Relaxed structures: amorphous Si12Te80Se8

A learned potential made each cell by melting and quenching, and DFT then relaxed it at 0 K.

A cell of the glass, with its volume free (8 Se, 12 Si and 80 Te atoms), relaxed in r2SCAN+rVV10:
100
Lattice="15.322 0 0 0 15.322 0 0 0 15.322" pbc="T T T"
Te 14.402 2.065 0.085
Te 0.056 6.118 0.066
Te 6.912 6.577 0.649
Te 11.688 9.815 0.612
Te 1.027 0.045 0.785
Te 4.525 0.017 1.031
Te 3.801 8.07 0.983
Se 2.478 3.599 1.259
Si 0.223 3.944 1.412
Te 11.528 1.761 1.82
Te 15.233 9.153 1.949
Te 10.9 13.447 1.934
Te 7.018 14.374 1.925
Te 9.78 8.559 2.12
Te 12.013 4.485 2.3
Te 4.005 11.505 2.33
Te 6.643 10.248 2.364
Te 0.259 11.756 2.81
Te 5.52 2.505 2.947
Te 8.96 1.86 2.98
Te 2.036 7.761 3.079
Si 2.954 2.563 3.222
Te 1.755 0.284 3.432
Te 14.573 4.192 3.759
Te 9.574 4.505 3.855
Te 6.488 6.927 4.144
Te 8.37 11.903 4.051
Te 12.571 14.239 4.11
Te 10.92 7.431 4.416
Te 2.185 4.159 4.97
Te 6.613 4.217 4.96
Se 5.06 14.105 5.038
Te 14.625 8.527 5.165
Te 4.865 10.208 5.207
Si 14.921 11.044 5.161
Si 6.297 12.211 5.482
Te 12.69 12.064 5.837
Te 8.405 7.814 5.878
Te 9.732 15.258 5.958
Te 0.074 0.447 6.339
Te 11.26 2.809 6.426
Te 2.502 1.753 6.637
Te 1.537 11.562 6.711
Te 3.594 7.338 7.026
Te 7.484 1.306 7.053
Si 5.933 14.648 7.087
Te 12.293 5.306 7.196
Se 7.012 12.691 7.61
Te 5.934 8.66 7.838
Te 13.881 8.94 7.854
Te 4.995 3.672 8.112
Si 12.138 1.563 8.447
Te 0.837 4.863 8.352
Te 10.913 14.652 8.472
Te 3.825 14.987 8.529
Te 8.243 4.872 8.706
Si 3.257 5.474 8.666
Te 10.541 10.397 8.701
Si 0.292 10.603 8.683
Te 14.588 1.224 8.891
Te 10.763 5.746 9.479
Se 14.491 12.313 9.782
Te 6.758 7.021 9.992
Se 1.598 9.349 10.085
Te 4.671 1.765 10.193
Te 8.17 10.186 10.325
Te 4.613 11.701 10.472
Te 11.898 2.82 10.681
Te 8.954 1.348 10.829
Si 0.997 5.359 10.821
Se 3.205 6.048 10.883
Te 12.057 9.863 10.927
Te 7.015 14.507 10.918
Si 2.386 11.065 11.394
Te 12.609 0.168 11.535
Te 14.525 6.949 11.592
Si 0.519 12.439 11.662
Te 8.856 12.568 11.742
Te 5.567 9.342 11.892
Te 7.52 3.482 11.997
Te 1.056 14.85 12.197
Se 0.675 3.64 12.317
Te 3.966 14.59 12.333
Te 10.119 8.48 12.471
Te 12.188 12.128 12.997
Si 14.42 5.06 13.248
Te 10.389 0.267 13.32
Te 5.848 6.498 13.397
Te 14.805 11.075 13.561
Te 2.518 10.112 13.764
Te 12.317 4.009 13.921
Te 4.714 1.394 13.97
Se 11.942 7.893 14.218
Te 3.135 6.223 14.295
Te 7.87 2.899 14.696
Te 8.024 13.257 14.945
Te 7.356 10.5 15.008
Te 12.448 14.21 15.022
Te 9.236 5.266 15.141
Te 3.599 12.478 15.084

A cell of the glass, with its volume free (8 Se, 12 Si and 80 Te atoms), relaxed in r2SCAN+rVV10:
100
Lattice="15.2446 0 0 0 15.2446 0 0 0 15.2446" pbc="T T T"
Te 9.387 10.399 0.128
Se 4.996 6.74 0.213
Te 11.574 6.285 0.461
Te 13.503 13.665 0.602
Te 8.656 4.568 0.743
Te 7.594 1.86 0.772
Te 1.145 9.631 0.841
Se 6.696 13.221 0.803
Si 4.125 4.72 0.885
Te 13.912 7.676 0.858
Te 0.675 2.444 0.952
Si 4.8 11.916 1.065
Te 1.626 5.045 1.285
Te 9.759 15.047 1.847
Te 4.241 0.265 1.995
Te 11.523 3.965 2.096
Te 7.717 6.335 2.59
Si 6.036 1.858 2.758
Te 11.837 13.258 2.84
Te 0.585 11.534 2.925
Te 2.727 8.02 3.049
Te 13.173 0.953 3.21
Te 4.846 4.031 3.209
Te 14.049 3.691 3.38
Se 4.604 11.606 3.352
Te 11.797 9.661 3.531
Te 2.229 0.811 3.904
Si 2.65 10.449 3.864
Te 9.058 9.44 3.986
Te 9.879 1.342 4.144
Te 7.175 1.148 4.943
Te 9.123 5.405 4.897
Se 6.231 8.157 4.914
Te 12.326 7.305 5.002
Te 14.799 8.482 5.435
Te 3.714 6.995 5.561
Te 14.483 0.508 5.676
Se 1.665 5.13 5.741
Te 10.004 12.984 5.838
Te 0.698 13.09 5.894
Te 3.64 0.835 6.228
Si 7.319 6.656 6.185
Si 9.409 10.552 6.241
Te 7.122 13.117 6.231
Te 2.293 10.43 6.359
Te 5.628 4.806 6.838
Si 0.249 6.433 6.878
Te 13.061 11.113 6.903
Te 4.006 13.352 7.057
Te 13.461 4.953 7.256
Te 11.151 2.216 7.36
Te 7.326 10.57 7.643
Te 11.107 9.278 7.65
Te 9.776 4.869 7.962
Te 8.311 7.559 8.315
Te 0.729 14.76 8.272
Te 8.986 0.816 8.378
Te 2.836 3.732 8.626
Te 7.329 3.668 8.81
Se 1.16 7.268 8.824
Te 5.991 14.284 8.798
Te 13.287 14.429 8.919
Te 14.634 10.521 9.143
Te 9.812 13.512 9.489
Te 12.64 6.213 9.605
Te 3.974 10.182 9.588
Te 0.545 2.736 9.781
Si 14.965 6.588 10.503
Te 4.622 2.843 10.557
Te 3.863 0.034 10.741
Te 10.68 2.543 10.831
Te 13.577 12.458 10.846
Te 2.623 12.252 10.906
Te 5.398 8.671 11.339
Te 10.866 10.216 11.412
Te 3.436 6.651 11.792
Si 8.746 13.786 11.785
Te 13.214 1.014 11.884
Te 7.622 0.836 12.042
Te 0.496 4.607 11.968
Te 14.722 8.596 12.028
Te 7.103 11.877 12.086
Te 7.288 5.561 12.228
Te 10.795 7.776 12.717
Te 0.199 14.867 13.063
Te 5.281 15.123 13.126
Te 10.639 3.572 13.312
Si 5.083 5.611 13.437
Te 2.05 11.027 13.42
Si 10.965 11.434 13.647
Te 10.457 13.898 13.633
Te 1.879 1.675 13.713
Te 8.266 7.777 13.814
Se 4.556 3.505 14.24
Te 0.698 7.041 14.162
Te 12.664 2.063 14.436
Te 13.279 11.195 14.624
Si 7.227 11.507 14.597
Se 5.528 10.073 15.136
Te 2.859 13.062 15.101

A cell of the glass, with its volume free (8 Se, 12 Si and 80 Te atoms), relaxed in r2SCAN+rVV10:
100
Lattice="15.2966 0 0 0 15.2966 0 0 0 15.2966" pbc="T T T"
Se 9.13 6.359 0.03
Te 1.437 10.99 0.259
Te 2.821 2.44 0.384
Si 9 8.631 0.431
Te 14.83 3.744 0.465
Te 12.04 3.51 0.713
Te 5.173 9.222 1.503
Te 10.886 15.237 1.567
Te 5.535 6.398 1.662
Te 1.375 7.492 1.683
Te 3.031 14.077 1.832
Te 6.415 2.813 1.904
Te 12.481 10.615 1.872
Te 9.687 12.817 2.224
Se 12.091 6.978 2.267
Te 7.015 13.705 2.29
Si 2.167 1.1 2.453
Te 14.938 1.052 2.569
Te 0.216 5.164 2.716
Se 8.844 9.151 2.657
Si 11.072 8.901 3.036
Te 12.116 3.106 3.51
Te 14.575 13.746 3.498
Si 11.313 5.453 3.779
Se 9.022 5.552 3.902
Te 7.799 2.381 4.208
Te 3.462 7.907 4.437
Te 3.507 1.61 4.556
Te 3.866 4.341 4.649
Te 14.254 10.214 4.62
Te 2.032 11.19 4.694
Te 6.998 14.998 4.695
Te 4.932 11.471 5.212
Te 10.386 12.527 5.251
Te 11.269 9.353 5.518
Te 10.228 0.031 5.614
Te 1.096 13.676 5.561
Te 1.128 7.186 5.755
Se 0.211 3.373 6.01
Si 9.516 6.141 6.075
Te 12.103 6.136 6.135
Si 1.94 4.851 6.241
Te 8.701 8.493 6.368
Te 5.01 9.039 6.505
Te 12.655 0.293 6.931
Te 12.019 3.239 6.888
Te 14.096 11.321 7.216
Te 4.448 13.815 7.184
Te 6.324 5.511 7.51
Te 8.923 4.24 7.617
Te 10.641 12.151 8.131
Te 8.066 13.281 8.22
Si 0.513 3.227 8.282
Te 3.794 1.192 8.382
Se 2.31 4.643 8.52
Te 1.431 9.843 8.643
Te 12.855 9.477 8.889
Te 1.079 0.837 8.952
Te 3.146 12.396 9.137
Te 14.952 7.666 9.206
Te 13.709 3.901 9.514
Te 12.266 14.236 9.576
Te 10.436 6.553 9.744
Te 7.518 9.274 9.738
Te 6.283 6.849 9.929
Te 6.866 2.155 10.077
Te 3.292 8.46 10.231
Te 9.292 0.941 10.426
Te 5.272 10.773 10.563
Te 7.342 12.885 10.789
Te 4.718 0.678 11.111
Te 8.836 5.062 11.484
Te 13.668 0.658 11.752
Te 11.012 8.446 11.752
Te 2.287 2.952 11.878
Te 12.18 12.2 11.907
Te 14.889 11.237 11.979
Te 3.914 5.186 12.052
Te 15.088 4.255 12.178
Te 10.333 2.902 12.263
Te 1.022 7.14 12.828
Te 1.925 14.348 13.023
Te 12.312 6.425 13.103
Te 2.358 9.915 13.085
Se 6.306 7.872 13.332
Si 12.674 14.273 13.277
Te 4.704 12.575 13.616
Te 6.391 3.95 13.72
Si 0.273 12.58 14.027
Te 5.645 15.207 14.047
Te 10.382 14.951 14.164
Te 7.381 11.719 14.316
Te 14.219 7.714 14.593
Te 10.878 9.993 14.724
Si 6.905 6.205 14.796
Te 2.877 6.311 14.846
Si 3.252 0.054 14.977
Si 6.901 9.376 14.976
Se 13.864 13.632 15.13
Te 8.439 2.637 15.197

A cell of the glass, with its volume free (8 Se, 12 Si and 80 Te atoms), relaxed in r2SCAN+rVV10:
100
Lattice="15.3157 0 0 0 15.3157 0 0 0 15.3157" pbc="T T T"
Te 5.137 0.585 0.004
Te 4.547 6.487 0.348
Te 11.444 3.366 0.367
Te 11.437 13.845 0.376
Te 1.963 0.111 0.58
Si 1.781 2.588 0.846
Te 14.2 13.602 0.878
Te 1.97 7.303 1.215
Te 6.082 12.334 1.25
Se 14.947 3.261 1.298
Si 3.234 9.527 1.273
Te 13.982 8.928 1.577
Te 10.346 7.186 1.655
Te 7.302 9.837 1.746
Si 5.204 8.431 1.948
Si 4.689 1.538 2.324
Se 3.233 3.32 2.434
Te 2.095 11.407 2.419
Te 8.224 13.678 2.353
Te 10.945 11.762 2.705
Si 10.983 3.6 2.844
Te 9.012 5.165 3.019
Te 13.712 11.304 3.032
Se 6.537 2.308 3.442
Te 10.104 1.356 3.673
Te 3.976 14.953 3.848
Te 0.096 0.103 3.929
Te 5.433 6.933 3.914
Te 13.072 4.558 3.964
Te 1.154 8.213 4.518
Te 1.361 5.468 4.798
Te 3.654 11.299 4.998
Si 5.508 1.136 5.144
Te 13.288 14.131 5.121
Te 7.508 12.887 5.273
Te 10.359 10.85 5.43
Te 6.521 8.968 5.549
Te 12.657 9.147 5.486
Te 11.519 0.79 5.947
Te 8.993 7.766 5.911
Te 0.63 1.916 5.988
Te 1.167 11.409 6.31
Te 11.885 4.613 6.438
Te 7.832 5.263 6.436
Se 4.513 2.751 6.47
Te 7.095 15.259 6.681
Te 0.981 8.588 7.27
Si 2.758 1.548 7.355
Te 12.286 7.266 7.441
Te 0.911 5.556 7.488
Te 7.101 11.356 7.725
Se 3.324 14.681 7.743
Te 13.578 11.954 7.752
Te 4.328 11.117 7.852
Te 4.914 7.855 8.218
Te 9.192 2.063 8.515
Te 10.236 10.546 8.643
Te 13.428 2.678 8.658
Te 6.428 5.453 8.8
Te 15.155 13.888 8.977
Te 2.099 2.788 9.505
Te 8.97 8.26 9.616
Te 9.331 14.785 9.725
Te 13.071 9.962 9.782
Te 13.041 0.119 9.869
Te 11.097 3.483 9.933
Te 2.732 7.21 9.871
Si 4.124 15.01 9.902
Se 5.809 1.255 9.994
Te 14.182 6.558 10.379
Te 4.81 12.727 10.727
Te 7.016 9.635 10.979
Te 0.298 9.529 11.114
Te 2.12 0.565 11.18
Si 7.438 0.199 11.281
Te 9.675 11.895 11.366
Te 12.426 12.379 11.766
Te 0.621 12.224 11.854
Te 5.019 4.624 12.007
Te 7.591 5.563 11.966
Si 13.434 5.62 12.517
Te 3.707 7.019 12.523
Te 13.8 3.112 12.666
Te 8.337 1.998 12.809
Te 10.953 6.26 12.79
Te 6.382 13.798 12.805
Te 12.072 14.953 13.03
Te 7.449 9.396 13.701
Te 14.898 0.05 14.048
Te 10.85 9.317 14.043
Se 2.11 3.704 14.177
Te 3.734 10.32 14.202
Se 14.633 6.329 14.342
Te 9.174 11.661 14.289
Te 13.483 10.007 14.412
Si 15.2 4.12 14.503
Te 1.572 12.054 14.518
Te 7.668 5.076 14.811
Si 10.155 5.485 15.101
Te 7.98 0.658 15.228

A cell of the glass, with its volume free (8 Se, 12 Si and 80 Te atoms), relaxed in r2SCAN+rVV10:
100
Lattice="15.3154 0 0 0 15.3154 0 0 0 15.3154" pbc="T T T"
Se 9.158 12.46 0.041
Si 11.444 12.685 0.01
Te 15.19 0.181 0.215
Te 13.196 2.127 0.444
Te 9.154 0.877 0.675
Te 5.223 6.307 0.652
Si 11.36 9.141 0.688
Te 6.848 4.018 0.75
Te 12.833 7.147 0.877
Te 2.278 8.135 0.85
Si 8.874 10.383 0.972
Te 0.84 4.973 1.429
Te 2.254 12.6 1.543
Si 11.496 0.588 1.613
Te 6.483 10.382 1.777
Se 12.198 13.724 1.936
Te 9.15 4.931 1.97
Te 5.78 14.523 2.374
Se 10.413 9.972 2.619
Te 3.146 15.076 2.845
Te 0.422 2.733 2.964
Te 4.751 3.152 3.106
Si 4.849 5.661 3.101
Te 14.225 8.282 3.125
Te 3.208 9.25 3.196
Te 0.03 12.057 3.219
Te 9.303 13.814 3.845
Te 11.762 1.665 3.884
Te 6.94 6.648 4.178
Te 2.769 6.264 4.44
Te 7.241 10.522 4.427
Te 14.277 5.595 4.542
Te 0.96 9.969 4.836
Te 2.528 3.404 4.886
Si 9.83 0.598 5.139
Te 6.848 13.195 5.112
Te 7.673 1.92 5.158
Te 10.57 4.875 5.454
Te 0.613 14.302 5.647
Te 12.045 12.433 5.687
Te 11.849 9.721 5.913
Te 14.143 3.268 6.406
Te 4.037 11.937 6.418
Si 8.506 3.892 6.501
Te 6.54 5.548 6.676
Te 14.095 7.262 6.735
Te 14.534 12.299 7.013
Te 11.046 0.361 7.354
Te 10.864 6.511 7.72
Te 5.485 9.966 7.702
Te 0.989 0.744 7.844
Te 8.49 8.064 7.752
Te 5.044 14.818 7.807
Te 4.856 2.273 8.339
Te 3.001 5.059 8.379
Se 8.257 12.622 8.362
Te 13.871 5.048 8.479
Te 10.646 9.699 8.54
Te 2.251 12.103 8.69
Te 9.251 3.394 8.898
Si 2.776 14.594 8.855
Si 9.786 14.228 9.055
Te 1.376 8.674 9.222
Te 3.919 7.516 9.582
Te 13.838 14.4 9.578
Te 11.595 12.809 10.126
Te 6.98 4.413 10.211
Te 8.499 0.528 10.501
Te 1.767 3.798 10.46
Te 13.508 7.876 10.504
Te 5.415 10.868 10.514
Si 7.78 11.865 10.494
Si 3.759 2.174 10.652
Te 0.007 11.774 10.935
Te 2.902 15.222 11.287
Te 11.751 4.14 11.413
Te 10.988 6.8 11.429
Te 9.313 10.063 11.423
Te 13.971 1.06 11.634
Te 6.911 8.257 11.697
Te 1.618 9.622 12.034
Te 4.174 6.871 12.201
Te 7.794 13.728 12.176
Te 8.163 5.79 12.414
Te 5.376 2.849 12.518
Te 15.194 6.958 12.517
Te 14.288 4.256 12.946
Se 0.274 13.028 13.188
Si 13.994 14.656 13.479
Te 5.753 10.85 13.633
Se 11.763 14.138 13.577
Te 9.858 2.351 13.747
Te 1.757 4.359 14.222
Te 4.041 12.902 14.194
Te 3.646 1.931 14.567
Se 9.423 8.684 14.847
Te 5.656 15.105 14.85
Te 1.128 10.38 14.983
Se 12.649 10.775 14.981
Te 10.92 4.585 15.148

A cell of the glass, with its volume free (8 Se, 12 Si and 80 Te atoms), relaxed in r2SCAN+rVV10:
100
Lattice="15.3371 0 0 0 15.3371 0 0 0 15.3371" pbc="T T T"
Se 3.752 6.086 0.195
Te 15.087 5.645 0.389
Se 2.308 9.248 0.36
Te 10.415 7.052 0.496
Te 8.614 10.021 0.587
Te 6.462 8.266 0.677
Si 2.045 4.702 0.843
Te 5.035 1.896 0.948
Te 10.993 2.961 0.959
Se 7.236 4.715 1.342
Te 7.682 12.48 1.444
Te 2.144 13.991 1.467
Te 7.552 0.912 1.632
Si 8.224 6.767 1.739
Si 8.737 3.127 2.069
Te 10.442 12.894 2.071
Te 14.89 1.813 2.234
Te 14.179 10.281 2.447
Si 3.441 0.606 2.502
Te 4.475 10.819 2.927
Te 13.474 13.037 2.931
Se 2.524 4.354 3.057
Te 15.279 7.313 3.196
Si 1.827 2.169 3.294
Si 3.359 12.992 3.469
Te 12.806 6.085 3.819
Se 4.72 14.772 4.016
Te 11.21 8.564 4.113
Te 8.445 7.421 4.214
Se 9.752 11.195 4.342
Te 9.422 3.548 4.439
Te 5.758 5.867 4.412
Te 12.314 0.557 4.718
Te 5.864 11.281 5.314
Te 8.279 14.613 5.321
Te 1.145 8.529 5.397
Te 1.842 12.506 5.421
Te 13.585 11.868 5.525
Te 0.249 14.866 5.529
Si 7.24 4.136 5.572
Te 1.714 1.863 5.801
Se 5.866 2.323 5.893
Si 11.087 12.175 5.874
Te 12.754 3.047 6.142
Si 10.693 14.508 6.085
Te 1.788 6.084 6.56
Te 13.588 6.077 6.789
Si 7.39 0.983 6.974
Te 4.556 5.976 7.047
Te 11.719 8.383 7.002
Te 3.947 10.284 7.059
Te 7.98 5.088 7.758
Te 10.16 10.854 7.832
Te 9.284 2.318 8.095
Te 7.404 12.712 8.109
Te 10.918 15.223 8.485
Te 5.94 15.072 8.641
Te 13.451 2.2 8.734
Te 5.622 8.828 8.69
Te 14.022 9.892 8.804
Te 2.445 13.291 8.971
Te 15.205 14.179 9.125
Te 3.54 2.258 9.313
Te 0.168 3.96 9.522
Te 14.279 6.539 9.616
Te 12.166 11.836 9.841
Te 3.36 4.92 10.031
Te 11.365 4.373 10.244
Te 6.122 11.214 10.151
Te 1.639 7.754 10.445
Te 6.996 3.284 10.479
Te 0.332 10.361 11.094
Te 8.754 9.688 11.225
Te 9.621 6.235 11.386
Te 9.755 13.862 11.432
Te 1.968 1.228 11.543
Te 5.733 5.566 11.519
Te 14.319 12.951 11.505
Te 3.195 14.07 11.545
Te 10.515 2.28 11.92
Te 11.269 8.439 11.91
Te 4.063 8.367 12.231
Te 13.012 1.031 12.458
Te 6.586 15.12 12.8
Te 5.902 2.506 12.939
Te 8.79 11.754 13.043
Te 0.598 6.579 13.058
Te 4.738 11.578 13.742
Te 13.895 3.363 13.835
Te 9.211 15.02 13.943
Te 0.345 15.159 13.866
Si 2.645 7.578 14.145
Te 1.974 11.242 14.121
Te 10.213 4.716 14.229
Te 11.876 10.9 14.193
Te 4.745 14.219 14.825
Se 2.314 2.847 14.874
Te 14.345 9.907 15.023
Si 0.201 1.952 15.118
Te 12.073 13.59 15.052
